Relaxed structures: I4/mcm Ta5Si3(110) on Fm-3m PbSe(110)

3 cells of Ta5Si3(110) on 4 of PbSe(110), with [1-11] along [1-1-2]; the film is strained by +1.0% and −1.2% in the plane and +0.2% along its normal. The learned potential PET-MAD placed the film on the substrate, for up to three pairs of terminations. DFT then relaxed up to 6 Å on each side of the interface, with the rest of the substrate held and the rest of the film rigid, and the same atoms of each slab alone.

The interface (44 Pb, 44 Se, 36 Si and 60 Ta atoms), relaxed in r2SCAN+rVV10:
184
Lattice="4.3452 6.145 0 -13.0356 6.145 0 0 0 50.4" pbc="T T F"
Pb 0.002 0.197 6.737
Se -4.348 2.987 6.699
Se -0.003 2.987 6.699
Pb -8.689 6.342 6.737
Pb -4.343 6.342 6.737
Pb 0.002 6.342 6.737
Se -8.694 9.132 6.699
Se -4.348 9.132 6.699
Pb -6.521 3.083 8.643
Pb -2.175 3.083 8.643
Pb 2.17 3.083 8.643
Pb -6.521 9.228 8.643
Se -10.861 6.138 8.667
Se -6.516 6.138 8.667
Se -2.171 6.138 8.667
Se 2.174 6.138 8.667
Pb 0.001 0.026 11.05
Se -4.343 3.04 11.051
Se 0.002 3.04 11.051
Pb -8.689 6.171 11.05
Pb -4.344 6.171 11.05
Pb 0.001 6.171 11.05
Se -8.688 9.184 11.051
Se -4.343 9.184 11.051
Pb -6.518 3.072 13.133
Pb -2.173 3.073 13.133
Pb 2.173 3.072 13.133
Se -10.863 6.145 13.133
Se -6.518 6.145 13.133
Se -2.173 6.145 13.133
Se 2.173 6.145 13.133
Pb -6.518 9.217 13.133
Pb 0 0 15.305
Se -4.345 3.072 15.305
Se 0 3.072 15.305
Pb -8.69 6.145 15.305
Pb -4.345 6.145 15.305
Pb 0 6.145 15.305
Se -8.69 9.217 15.305
Se -4.345 9.217 15.305
Pb -6.518 3.072 17.478
Pb -2.173 3.073 17.478
Pb 2.173 3.072 17.478
Se -10.863 6.145 17.478
Se -6.518 6.145 17.478
Se -2.173 6.145 17.478
Se 2.173 6.145 17.478
Pb -6.518 9.217 17.478
Pb 0 0 19.65
Se -4.345 3.072 19.65
Se 0 3.072 19.65
Pb -8.69 6.145 19.65
Pb -4.345 6.145 19.65
Pb 0 6.145 19.65
Se -8.69 9.217 19.65
Se -4.345 9.217 19.65
Pb -6.518 3.072 21.823
Pb -2.173 3.073 21.823
Pb 2.173 3.072 21.823
Se -10.863 6.145 21.823
Se -6.518 6.145 21.823
Se -2.173 6.145 21.823
Se 2.173 6.145 21.823
Pb -6.518 9.217 21.823
Se -8.686 9.236 24
Se -4.326 3.072 24.081
Pb -4.341 6.097 24.069
Pb 0.024 6.113 24.094
Pb -8.709 6.156 24.092
Se -4.375 9.226 24.116
Pb -8.655 12.26 24.108
Se 0.022 3.058 24.221
Pb -2.217 9.163 26.043
Se -2.145 6.131 26.067
Se -6.519 6.205 26.077
Pb -6.526 9.073 26.114
Pb -2.138 2.998 26.169
Se -10.805 6.189 26.151
Se 2.199 6.174 26.154
Pb -10.722 9.065 26.2
Pb -8.982 4.655 28.09
Pb 0.093 5.604 28.213
Se 0.225 2.687 28.441
Se -3.049 7.882 28.844
Pb -9.2 10.648 29.035
Pb -5.804 5.174 29.077
Se -3.311 2.08 29.594
Se -7.601 8.067 29.601
Ta -0.875 2.058 30.707
Ta 1.434 3.693 30.707
Ta -8.614 5.82 30.745
Ta -6.607 10.356 30.739
Ta -3.664 6.32 30.812
Ta -1.346 7.976 30.783
Si -1.185 5.115 30.888
Si -11.224 7.013 30.855
Si -4.059 9.172 30.854
Ta 1.064 6.412 31.605
Ta -9.232 8.582 31.65
Ta -3.217 3.606 31.722
Ta -6.048 7.568 31.689
Ta -8.979 11.767 31.784
Ta -6.32 4.439 31.899
Si -1.631 1.651 33.15
Si 2.244 4.297 33.139
Si -7.401 9.799 33.146
Ta 1.029 1.934 33.193
Ta -0.394 3.999 33.16
Si -4.427 5.72 33.213
Ta -10.55 6.035 33.216
Ta -1.807 6.076 33.235
Si -7.908 6.394 33.166
Ta -3.272 8.116 33.169
Si -0.623 8.453 33.201
Ta -4.754 10.151 33.244
Ta -3.166 3.593 34.619
Ta -6.32 4.434 34.638
Ta 0.959 6.478 34.594
Ta -6.076 7.657 34.614
Ta -9.198 8.519 34.601
Ta -8.966 11.748 34.613
Si -1.088 5.004 35.522
Si -11.266 7.081 35.524
Si -4.004 9.094 35.529
Ta -0.862 2.135 35.668
Ta 1.532 3.809 35.667
Ta -8.619 5.867 35.689
Ta -3.75 6.237 35.705
Ta -1.346 7.89 35.694
Ta -6.659 10.318 35.676
Si -3.285 1.95 36.698
Si -4.734 3.999 36.7
Si -6.182 6.047 36.698
Si 2.508 6.047 36.7
Si -7.63 8.095 36.7
Si -9.079 10.143 36.698
Ta -7.168 3.812 37.712
Ta -2.3 4.181 37.713
Ta 0.074 5.861 37.712
Ta -12.439 6.229 37.713
Ta -10.065 7.909 37.712
Ta -5.197 8.277 37.713
Si 0.337 2.97 37.892
Si -9.802 5.018 37.892
Si -2.56 7.067 37.892
Ta -1.723 1.518 38.771
Ta -4.848 2.379 38.77
Ta 2.394 4.427 38.77
Ta -4.62 5.614 38.771
Ta -7.744 6.476 38.77
Ta -7.517 9.711 38.771
Ta 1.06 1.948 40.216
Si -3.025 3.665 40.211
Ta -0.386 3.992 40.217
Si -6.441 4.324 40.21
Ta -10.525 6.041 40.217
Ta -1.837 6.045 40.216
Si 0.801 6.372 40.21
Si -5.922 7.762 40.211
Ta -3.283 8.089 40.217
Si -9.338 8.42 40.21
Ta -4.734 10.142 40.216
Si -8.819 11.859 40.211
Ta -1.707 1.525 41.618
Ta -4.861 2.366 41.618
Ta 2.381 4.414 41.618
Ta -4.604 5.622 41.618
Ta -7.758 6.462 41.618
Ta -7.5 9.718 41.618
Si 0.337 2.97 42.644
Si -9.802 5.018 42.644
Si -2.56 7.067 42.644
Ta -7.166 3.808 42.669
Ta -2.296 4.179 42.67
Ta 0.076 5.857 42.669
Ta -12.435 6.227 42.67
Ta -10.063 7.905 42.669
Ta -5.193 8.275 42.67
Si -3.285 1.947 43.708
Si -4.731 3.995 43.708
Si -6.182 6.043 43.708
Si 2.511 6.044 43.708
Si -7.628 8.092 43.708
Si -9.079 10.14 43.708

The strained slab of I4/mcm Ta5Si3(110) alone (36 Si and 60 Ta atoms), relaxed in r2SCAN+rVV10:
96
Lattice="4.3452 6.145 0 -13.0356 6.145 0 0 0 26.88" pbc="T T F"
Ta -0.798 2.151 7.017
Ta 1.531 3.808 7.016
Si -1.082 5.028 6.966
Ta -8.608 5.857 7.016
Ta -3.695 6.248 7.017
Si -11.221 7.077 6.966
Ta -1.366 7.905 7.016
Si -3.979 9.125 6.966
Ta -6.592 10.345 7.017
Ta -3.14 3.535 7.963
Ta -6.266 4.472 7.963
Ta 0.976 6.52 7.963
Ta -6.037 7.632 7.963
Ta -9.163 8.568 7.963
Ta -8.934 11.729 7.963
Si -1.536 1.624 9.393
Ta 1.097 1.958 9.391
Ta -0.365 4.001 9.39
Si 2.268 4.335 9.393
Si -4.433 5.721 9.393
Ta -10.504 6.05 9.391
Ta -1.799 6.054 9.391
Si -7.871 6.383 9.393
Ta -3.262 8.098 9.39
Si -0.629 8.431 9.393
Si -7.329 9.818 9.393
Ta -4.696 10.151 9.391
Ta -3.137 3.57 10.817
Ta -6.27 4.437 10.817
Ta 0.972 6.486 10.817
Ta -6.034 7.667 10.817
Ta -9.166 8.534 10.817
Ta -8.931 11.764 10.817
Si -1.083 5.028 11.72
Si -11.221 7.076 11.72
Si -3.979 9.124 11.72
Ta -0.828 2.143 11.893
Ta 1.561 3.817 11.894
Ta -8.577 5.865 11.894
Ta -3.725 6.24 11.893
Ta -1.335 7.913 11.894
Ta -6.622 10.337 11.893
Si -3.254 1.956 12.901
Si -4.703 4.005 12.903
Si -6.151 6.053 12.901
Si 2.539 6.054 12.903
Si -7.6 8.102 12.903
Si -9.048 10.15 12.901
Ta -7.138 3.819 13.914
Ta -2.269 4.187 13.916
Ta 0.104 5.867 13.914
Ta -12.408 6.235 13.916
Ta -10.034 7.916 13.914
Ta -5.166 8.284 13.916
Si 0.368 2.977 14.094
Si -9.771 5.025 14.094
Si -2.529 7.073 14.094
Ta -1.693 1.524 14.973
Ta -4.817 2.385 14.972
Ta 2.425 4.434 14.972
Ta -4.589 5.621 14.973
Ta -7.714 6.482 14.972
Ta -7.486 9.718 14.973
Ta 1.091 1.955 16.419
Si -2.994 3.672 16.413
Ta -0.355 3.999 16.42
Si -6.41 4.33 16.413
Ta -10.494 6.047 16.42
Ta -1.806 6.051 16.419
Si 0.832 6.378 16.413
Si -5.891 7.769 16.413
Ta -3.252 8.095 16.42
Si -9.307 8.427 16.413
Ta -4.703 10.148 16.419
Si -8.788 11.865 16.413
Ta -1.676 1.531 17.821
Ta -4.831 2.372 17.82
Ta 2.411 4.421 17.82
Ta -4.573 5.628 17.821
Ta -7.727 6.469 17.82
Ta -7.47 9.725 17.821
Si 0.368 2.977 18.847
Si -9.771 5.025 18.847
Si -2.529 7.073 18.847
Ta -7.136 3.815 18.872
Ta -2.265 4.185 18.873
Ta 0.106 5.863 18.872
Ta -12.404 6.233 18.873
Ta -10.032 7.912 18.872
Ta -5.162 8.282 18.873
Si -3.254 1.953 19.911
Si -4.701 4.002 19.911
Si -6.151 6.05 19.911
Si 2.542 6.05 19.911
Si -7.597 8.098 19.911
Si -9.048 10.147 19.911

The interface (44 Pb, 44 Se, 36 Si and 60 Ta atoms), relaxed in r2SCAN+rVV10:
184
Lattice="4.3452 6.145 0 -13.0356 6.145 0 0 0 50.4" pbc="T T F"
Pb 0.002 0.197 6.917
Se -4.348 2.987 6.88
Se -0.003 2.987 6.88
Pb -8.689 6.342 6.917
Pb -4.343 6.342 6.917
Pb 0.002 6.342 6.917
Se -8.694 9.132 6.88
Se -4.348 9.132 6.88
Pb -6.521 3.083 8.823
Pb -2.175 3.083 8.823
Pb 2.17 3.083 8.823
Se -10.861 6.138 8.847
Se -6.516 6.138 8.847
Se -2.171 6.138 8.847
Se 2.174 6.138 8.847
Pb -6.521 9.228 8.823
Pb 0.001 0.026 11.231
Se -4.343 3.04 11.232
Se 0.002 3.04 11.232
Pb -8.689 6.171 11.231
Pb -4.344 6.171 11.231
Pb 0.001 6.171 11.231
Se -8.688 9.184 11.232
Se -4.343 9.184 11.232
Pb -6.518 3.072 13.313
Pb -2.173 3.073 13.313
Pb 2.173 3.072 13.313
Se -10.863 6.145 13.313
Se -6.518 6.145 13.313
Se -2.173 6.145 13.313
Se 2.173 6.145 13.313
Pb -6.518 9.217 13.313
Pb 0 0 15.486
Se -4.345 3.072 15.486
Se 0 3.072 15.486
Pb -8.69 6.145 15.486
Pb -4.345 6.145 15.486
Pb 0 6.145 15.486
Se -8.69 9.217 15.486
Se -4.345 9.217 15.486
Pb -6.518 3.072 17.658
Pb -2.173 3.073 17.658
Pb 2.173 3.072 17.658
Se -10.863 6.145 17.658
Se -6.518 6.145 17.658
Se -2.173 6.145 17.658
Se 2.173 6.145 17.658
Pb -6.518 9.217 17.658
Pb 0 0 19.831
Se -4.345 3.072 19.831
Se 0 3.072 19.831
Pb -8.69 6.145 19.831
Pb -4.345 6.145 19.831
Pb 0 6.145 19.831
Se -8.69 9.217 19.831
Se -4.345 9.217 19.831
Pb -6.518 3.072 22.003
Pb -2.173 3.073 22.003
Pb 2.173 3.072 22.003
Se -10.863 6.145 22.003
Se -6.518 6.145 22.003
Se -2.173 6.145 22.003
Se 2.173 6.145 22.003
Pb -6.518 9.217 22.003
Pb -8.706 6.163 24.204
Se -4.248 9.226 24.19
Pb -0.057 0.058 24.313
Pb -4.344 6.188 24.288
Se -8.739 9.248 24.254
Se -4.33 3.086 24.36
Se 0.006 3.105 24.367
Pb -0.03 6.181 24.39
Se -6.587 6.138 26.163
Pb -6.53 9.369 26.23
Pb -6.569 3.201 26.33
Pb -2.204 3.158 26.337
Pb 2.233 3.219 26.336
Se -2.254 6.139 26.425
Se -10.851 6.226 26.353
Se 2.149 6.159 26.375
Pb -12.816 6.184 28.655
Se -8.149 9.604 28.68
Se -4.6 9.79 28.73
Pb -5.249 6.948 28.918
Pb -1.137 7.331 29.018
Pb -8.501 6.71 29.072
Se 1.202 3.096 29.565
Se -2.48 3.69 29.579
Ta -6.445 10.02 30.758
Ta -0.723 1.874 30.936
Ta -0.585 4.906 30.947
Ta -3.527 8.953 30.908
Ta -3.464 5.861 30.957
Ta -10.829 7.002 30.962
Si -5.727 4.354 31.621
Si 1.548 6.44 31.606
Si -8.677 8.552 31.704
Ta -5.967 7.255 31.982
Ta -8.886 11.409 32.005
Ta -3.091 3.123 32.077
Ta 1.794 3.586 32.068
Ta -8.375 5.596 32.055
Ta -1.124 7.599 32.06
Si -10.805 5.383 32.941
Si -5.001 9.49 32.928
Si 0.78 1.33 32.996
Si -0.647 3.367 33.008
Si -2.081 5.373 33.018
Si -3.55 7.434 32.995
Ta -6.915 3.553 33.945
Ta -4.552 5.2 33.933
Ta -9.8 7.624 33.948
Ta -7.417 9.283 33.93
Ta -1.628 1.103 33.957
Ta 0.355 5.61 33.952
Si -4.29 2.329 34.201
Si 3.006 4.383 34.187
Si -7.146 6.425 34.17
Ta 0.92 2.922 35.049
Ta -9.235 4.955 35.027
Ta -12.324 5.826 35.042
Ta -5.092 7.906 35.039
Ta -2.212 3.785 35.051
Ta -1.986 7.007 35.056
Si -0.91 1.634 36.491
Ta -4.991 3.352 36.491
Si -0.381 5.063 36.491
Ta -6.439 5.398 36.491
Ta 2.251 5.4 36.491
Si -3.807 5.731 36.491
Si -10.52 7.112 36.491
Ta -7.887 7.449 36.491
Ta 0.803 7.446 36.491
Si -3.278 9.16 36.491
Ta -9.336 9.495 36.491
Si -6.703 9.828 36.491
Ta 0.914 2.92 37.932
Ta -2.208 3.78 37.933
Ta -9.225 4.968 37.932
Ta -12.347 5.828 37.933
Ta -1.983 7.017 37.932
Ta -5.105 7.876 37.933
Si -4.268 2.326 38.818
Si 2.974 4.375 38.818
Si -7.165 6.423 38.818
Ta -1.62 1.125 38.987
Ta -6.913 3.529 38.986
Ta -4.517 5.222 38.987
Ta 0.329 5.577 38.986
Ta -9.81 7.626 38.986
Ta -7.414 9.318 38.987
Si 0.802 1.303 40.044
Si -0.646 3.352 40.045
Si -10.785 5.4 40.045
Si -2.095 5.399 40.044
Si -3.543 7.448 40.045
Si -4.991 9.496 40.044
Ta -3.089 3.159 40.947
Ta 1.797 3.541 40.95
Ta -8.341 5.59 40.95
Ta -5.986 7.256 40.947
Ta -1.1 7.638 40.95
Ta -8.883 11.353 40.947
Si -5.714 4.373 41.144
Si 1.528 6.422 41.144
Si -8.611 8.47 41.144
Ta -0.765 1.728 42.177
Ta -0.523 4.973 42.178
Ta -3.662 5.825 42.177
Ta -10.662 7.021 42.178
Ta -3.42 9.069 42.178
Ta -6.558 9.922 42.177
Ta -4.99 3.349 43.378
Ta -6.444 5.405 43.365
Ta 2.252 5.397 43.378
Ta -7.887 7.445 43.378
Ta 0.798 7.453 43.365
Ta -9.34 9.502 43.365
Si 1.097 3.048 43.499
Si -2.391 3.657 43.5
Si -9.042 5.096 43.499
Si -1.8 7.145 43.499
Si -5.287 7.754 43.5
Si -8.184 11.85 43.5

The strained slab of I4/mcm Ta5Si3(110) alone (36 Si and 60 Ta atoms), relaxed in r2SCAN+rVV10:
96
Lattice="4.3452 6.145 0 -13.0356 6.145 0 0 0 25.6" pbc="T T F"
Ta -0.605 1.87 6.548
Ta -0.707 4.869 6.548
Ta -3.501 5.967 6.548
Ta -10.846 6.917 6.548
Ta -3.604 8.965 6.548
Ta -6.398 10.064 6.548
Si -5.726 4.394 7.112
Si 1.517 6.442 7.112
Si -8.622 8.491 7.112
Ta -3.045 3.207 7.542
Ta 1.733 3.533 7.542
Ta -8.406 5.581 7.542
Ta -5.942 7.304 7.542
Ta -1.164 7.629 7.542
Ta -8.838 11.4 7.542
Si 0.793 1.321 8.587
Si -0.656 3.37 8.591
Si -10.795 5.418 8.592
Si -2.104 5.418 8.587
Si -3.553 7.466 8.592
Si -5.001 9.515 8.587
Ta -1.648 1.117 9.464
Ta -6.906 3.574 9.464
Ta -4.545 5.214 9.464
Ta 0.336 5.622 9.464
Ta -9.803 7.671 9.464
Ta -7.441 9.311 9.464
Si -4.277 2.345 9.698
Si 2.965 4.394 9.698
Si -7.174 6.442 9.697
Ta 0.908 2.939 10.61
Ta -2.219 3.8 10.61
Ta -9.231 4.987 10.61
Ta -12.358 5.848 10.61
Ta -1.989 7.036 10.61
Ta -5.116 7.897 10.61
Si -0.92 1.654 12.034
Ta -5 3.372 12.034
Si -0.391 5.083 12.034
Ta -6.449 5.418 12.034
Ta 2.241 5.42 12.034
Si -3.817 5.751 12.034
Si -10.53 7.131 12.034
Ta -7.897 7.469 12.034
Ta 0.793 7.466 12.034
Si -3.288 9.18 12.034
Ta -9.346 9.514 12.034
Si -6.713 9.847 12.034
Ta 0.904 2.94 13.475
Ta -2.218 3.8 13.476
Ta -9.235 4.988 13.475
Ta -12.357 5.848 13.476
Ta -1.993 7.037 13.475
Ta -5.115 7.896 13.476
Si -4.278 2.346 14.361
Si 2.964 4.394 14.361
Si -7.175 6.443 14.361
Ta -1.63 1.145 14.53
Ta -6.923 3.549 14.53
Ta -4.527 5.241 14.53
Ta 0.319 5.597 14.53
Ta -9.82 7.645 14.53
Ta -7.424 9.338 14.53
Si 0.792 1.323 15.587
Si -0.656 3.371 15.588
Si -10.795 5.42 15.588
Si -2.105 5.419 15.587
Si -3.553 7.468 15.588
Si -5.001 9.516 15.587
Ta -3.099 3.179 16.49
Ta 1.787 3.561 16.493
Ta -8.351 5.609 16.493
Ta -5.996 7.276 16.49
Ta -1.109 7.658 16.493
Ta -8.893 11.372 16.49
Si -5.724 4.393 16.688
Si 1.518 6.441 16.688
Si -8.621 8.49 16.688
Ta -0.775 1.748 17.72
Ta -0.533 4.992 17.721
Ta -3.672 5.845 17.72
Ta -10.672 7.041 17.721
Ta -3.43 9.089 17.721
Ta -6.568 9.942 17.72
Ta -5 3.369 18.922
Ta -6.454 5.425 18.908
Ta 2.242 5.417 18.922
Ta -7.897 7.465 18.922
Ta 0.788 7.473 18.908
Ta -9.35 9.521 18.908
Si 1.087 3.068 19.042
Si -2.401 3.677 19.044
Si -9.052 5.116 19.042
Si -1.81 7.164 19.042
Si -5.297 7.774 19.044
Si -8.194 11.87 19.044

The interface (44 Pb, 44 Se, 36 Si and 60 Ta atoms), relaxed in r2SCAN+rVV10:
184
Lattice="4.3452 6.145 0 -13.0356 6.145 0 0 0 50.4" pbc="T T F"
Pb 0.002 0.197 6.891
Se -4.348 2.987 6.853
Se -0.003 2.987 6.853
Pb -8.689 6.342 6.891
Pb -4.343 6.342 6.891
Pb 0.002 6.342 6.891
Se -8.694 9.132 6.853
Se -4.348 9.132 6.853
Pb -6.521 3.083 8.796
Pb -2.175 3.083 8.796
Pb 2.17 3.083 8.796
Se -10.861 6.138 8.821
Se -6.516 6.138 8.821
Se -2.171 6.138 8.821
Se 2.174 6.138 8.821
Pb -6.521 9.228 8.796
Pb 0.001 0.026 11.204
Se -4.343 3.04 11.205
Se 0.002 3.04 11.205
Pb -8.689 6.171 11.204
Pb -4.344 6.171 11.204
Pb 0.001 6.171 11.204
Se -8.688 9.184 11.205
Se -4.343 9.184 11.205
Pb -6.518 3.072 13.286
Pb -2.173 3.073 13.286
Pb 2.173 3.072 13.286
Se -10.863 6.145 13.286
Se -6.518 6.145 13.286
Se -2.173 6.145 13.286
Se 2.173 6.145 13.286
Pb -6.518 9.217 13.286
Pb 0 0 15.459
Se -4.345 3.072 15.459
Se 0 3.072 15.459
Pb -8.69 6.145 15.459
Pb -4.345 6.145 15.459
Pb 0 6.145 15.459
Se -8.69 9.217 15.459
Se -4.345 9.217 15.459
Pb -6.518 3.072 17.632
Pb -2.173 3.073 17.632
Pb 2.173 3.072 17.632
Se -10.863 6.145 17.632
Se -6.518 6.145 17.632
Se -2.173 6.145 17.632
Se 2.173 6.145 17.632
Pb -6.518 9.217 17.632
Pb 0 0 19.804
Se -4.345 3.072 19.804
Se 0 3.072 19.804
Pb -8.69 6.145 19.804
Pb -4.345 6.145 19.804
Pb 0 6.145 19.804
Se -8.69 9.217 19.804
Se -4.345 9.217 19.804
Pb -6.518 3.072 21.977
Pb -2.173 3.073 21.977
Pb 2.173 3.072 21.977
Se -10.863 6.145 21.977
Se -6.518 6.145 21.977
Se -2.173 6.145 21.977
Se 2.173 6.145 21.977
Pb -6.518 9.217 21.977
Se -4.304 9.208 24.038
Se -0.005 3.054 24.13
Pb -13.023 6.146 24.155
Pb -0.113 6.117 24.196
Pb -8.62 6.163 24.242
Pb -4.424 6.182 24.284
Se -4.378 3.054 24.398
Se -8.626 9.204 24.369
Se -10.817 6.102 26.205
Se 2.083 6.055 26.199
Pb 2.148 3.074 26.263
Se -2.265 6.072 26.346
Pb -2.245 3.116 26.363
Pb -6.628 3.3 26.351
Se -6.547 6.159 26.396
Pb -6.315 9.265 26.374
Pb -0.187 0.222 28.216
Se -8.507 9.545 28.195
Se -4.452 2.716 28.284
Pb -0.154 5.904 28.674
Pb -3.943 6.858 28.865
Pb -9.292 6.644 29.046
Se -4.459 9.97 29.413
Se 0.695 2.82 29.612
Si -6.811 7.188 30.509
Si -3.966 3.114 30.555
Si -5.404 5.144 30.568
Si 1.791 7.127 30.581
Si -8.263 9.321 30.564
Si 3.256 5.174 30.687
Ta -0.091 1.264 31.601
Ta -7.805 4.939 31.588
Ta -2.965 5.347 31.633
Ta -10.685 9.069 31.638
Ta -5.87 9.416 31.598
Si -0.414 4.25 31.746
Ta -0.6 6.989 31.69
Si -10.5 6.197 31.763
Si -3.145 8.116 31.786
Ta -2.381 2.662 32.613
Ta -5.53 3.543 32.62
Ta -8.403 7.63 32.624
Ta 1.708 5.58 32.719
Ta -5.29 6.774 32.653
Ta -8.149 10.866 32.675
Si -0.801 0.732 34.083
Ta 0.394 3.104 34.057
Si -3.695 4.812 34.082
Ta -9.732 5.145 34.086
Si -7.08 5.473 34.077
Ta -11.19 7.207 34.099
Ta -2.506 7.185 34.145
Si 0.141 7.548 34.104
Si -6.601 8.911 34.079
Ta -3.943 9.25 34.078
Si -9.976 9.574 34.102
Ta -1.052 5.161 34.15
Ta -2.388 2.662 35.539
Ta -5.501 3.532 35.54
Ta -5.275 6.756 35.54
Ta -8.401 7.631 35.531
Ta -8.175 10.87 35.537
Ta 1.731 5.584 35.554
Si -0.324 4.123 36.423
Si -10.462 6.171 36.423
Si -3.22 8.219 36.423
Ta -0.06 1.234 36.601
Ta -7.827 4.964 36.601
Ta -2.957 5.331 36.601
Ta -0.585 7.012 36.601
Ta -10.723 9.06 36.601
Ta -5.854 9.427 36.601
Si -3.943 3.1 37.616
Si -5.391 5.148 37.614
Si 3.299 5.149 37.616
Si -6.84 7.197 37.616
Si 1.851 7.197 37.614
Si -8.288 9.245 37.614
Ta -1.509 3.282 38.629
Ta 0.864 4.963 38.627
Ta -9.275 7.011 38.627
Ta -4.406 7.379 38.629
Ta -2.033 9.059 38.627
Ta -7.303 11.476 38.629
Si 1.126 2.074 38.808
Si -1.771 6.171 38.808
Si -4.668 10.268 38.808
Ta -0.934 0.619 39.707
Ta -3.831 4.716 39.707
Ta -6.953 5.579 39.707
Ta 0.289 7.627 39.707
Ta -6.728 8.812 39.707
Ta -9.85 9.676 39.707
Si -2.225 2.776 41.116
Ta 0.402 3.095 41.138
Si -5.664 3.42 41.115
Ta -9.737 5.143 41.138
Ta -1.048 5.146 41.14
Si 1.578 5.469 41.115
Si -5.122 6.873 41.116
Ta -11.187 7.194 41.14
Ta -2.495 7.192 41.138
Si -8.561 7.517 41.115
Ta -3.945 9.242 41.14
Si -8.018 10.969 41.116
Ta -0.942 0.61 42.547
Ta -3.838 4.707 42.547
Ta -6.947 5.584 42.545
Ta 0.295 7.633 42.545
Ta -6.735 8.803 42.547
Ta -9.844 9.681 42.545
Ta -1.47 3.314 43.494
Ta 0.828 4.937 43.495
Ta -9.311 6.985 43.495
Ta -4.367 7.41 43.494
Ta -2.069 9.033 43.495
Ta -7.263 11.507 43.494
Si 1.123 2.075 43.553
Si -1.774 6.171 43.553
Si -4.671 10.268 43.553

The strained slab of I4/mcm Ta5Si3(110) alone (36 Si and 60 Ta atoms), relaxed in r2SCAN+rVV10:
96
Lattice="4.3452 6.145 0 -13.0356 6.145 0 0 0 26.88" pbc="T T F"
Si -5.397 5.142 6.941
Si 1.845 7.191 6.941
Si -8.294 9.239 6.941
Si -3.949 3.094 6.954
Si 3.293 5.142 6.954
Si -6.846 7.191 6.954
Ta -0.08 1.228 8.015
Si -0.328 4.118 8.04
Ta -7.818 4.96 8.015
Ta -2.976 5.325 8.015
Si -10.467 6.167 8.04
Ta -0.576 7.008 8.015
Si -3.225 8.215 8.04
Ta -10.715 9.057 8.015
Ta -5.873 9.422 8.015
Ta -2.359 2.671 9.017
Ta -5.539 3.518 9.017
Ta 1.704 5.566 9.017
Ta -5.256 6.767 9.017
Ta -8.435 7.614 9.017
Ta -8.153 10.864 9.017
Si -0.807 0.704 10.446
Si -3.704 4.801 10.446
Si -7.09 5.484 10.446
Si 0.152 7.533 10.446
Si -6.601 8.897 10.446
Si -9.987 9.581 10.446
Ta 0.397 3.088 10.466
Ta -9.742 5.136 10.466
Ta -1.052 5.149 10.466
Ta -11.191 7.197 10.466
Ta -2.5 7.184 10.466
Ta -3.949 9.246 10.466
Ta -2.386 2.659 11.909
Ta -5.513 3.529 11.91
Ta 1.729 5.578 11.91
Ta -5.282 6.756 11.909
Ta -8.409 7.626 11.91
Ta -8.179 10.852 11.909
Si -0.329 4.118 12.783
Si -10.467 6.167 12.783
Si -3.225 8.215 12.783
Ta -0.066 1.229 12.962
Ta -7.832 4.959 12.962
Ta -2.962 5.326 12.962
Ta -0.59 7.008 12.962
Ta -10.728 9.056 12.962
Ta -5.859 9.423 12.962
Si -3.948 3.096 13.977
Si -5.396 5.144 13.975
Si 3.294 5.144 13.977
Si -6.845 7.193 13.977
Si 1.846 7.192 13.975
Si -8.293 9.24 13.975
Ta -1.514 3.278 14.99
Ta 0.859 4.958 14.988
Ta -9.28 7.006 14.988
Ta -4.411 7.375 14.99
Ta -2.038 9.055 14.988
Ta -7.308 11.471 14.99
Si 1.121 2.07 15.169
Si -1.776 6.167 15.169
Si -4.673 10.263 15.169
Ta -0.94 0.614 16.068
Ta -3.836 4.711 16.068
Ta -6.959 5.574 16.068
Ta 0.283 7.623 16.068
Ta -6.733 8.808 16.068
Ta -9.855 9.671 16.068
Si -2.23 2.772 17.477
Ta 0.397 3.091 17.499
Si -5.669 3.416 17.476
Ta -9.742 5.139 17.499
Ta -1.053 5.141 17.501
Si 1.573 5.464 17.476
Si -5.127 6.868 17.477
Ta -11.192 7.189 17.501
Ta -2.5 7.187 17.499
Si -8.566 7.512 17.476
Ta -3.95 9.238 17.501
Si -8.024 10.965 17.477
Ta -0.947 0.605 18.908
Ta -3.844 4.702 18.908
Ta -6.952 5.58 18.906
Ta 0.29 7.628 18.906
Ta -6.74 8.799 18.908
Ta -9.849 9.676 18.906
Si 1.118 2.07 19.914
Ta -1.475 3.309 19.855
Ta 0.823 4.932 19.855
Si -1.779 6.167 19.914
Ta -9.316 6.981 19.855
Ta -4.372 7.406 19.855
Ta -2.074 9.029 19.855
Si -4.676 10.263 19.914
Ta -7.269 11.503 19.855
